Relaxed surfaces of Ba2MgO2F2 (I4/mmm)

Miller indices refer to the conventional cell with roughly a = 4.2 Å, c = 13.2 Å. A slab's termination, or an adsorbate's site, needn't be the most stable one. Unless it was free, the lattice is the bulk crystal's, which may come from another functional.

A (001) slab (4 Ba, 4 F, 2 Mg and 4 O atoms), relaxed in r2SCAN:
14
Lattice="4.0897 0 0 0 4.0897 0 0 0 27.1155" pbc="T T F"
F 0 0 7.959
Ba 2.045 2.045 8.444
Mg 0 0 10.124
O 2.045 0 10.157
O 0 2.045 10.157
Ba 2.045 2.045 11.898
F 0 0 12.452
F 2.045 2.045 14.664
Ba 0 0 15.218
O 2.045 0 16.958
O 0 2.045 16.958
Mg 2.045 2.045 16.991
Ba 0 0 18.672
F 2.045 2.045 19.157

A (001) slab (6 Ba, 6 F, 3 Mg and 6 O atoms), relaxed in r2SCAN with the first 7 atoms held:
21
Lattice="4.0897 0 0 0 4.0897 0 0 0 33.8896" pbc="T T F"
F 2.045 2.045 14.674
Ba 0 0 15.218
O 2.045 0 16.945
O 0 2.045 16.945
Mg 2.045 2.045 16.945
Ba 0 0 18.671
F 2.045 2.045 19.215
F 0 0 7.96
Ba 2.045 2.045 8.443
Mg 0 0 10.125
O 2.045 0 10.157
O 0 2.045 10.157
Ba 2.045 2.045 11.898
F 0 0 12.449
F 0 0 21.441
Ba 2.045 2.045 21.992
O 2.045 0 23.732
O 0 2.045 23.732
Mg 0 0 23.765
Ba 2.045 2.045 25.447
F 0 0 25.93
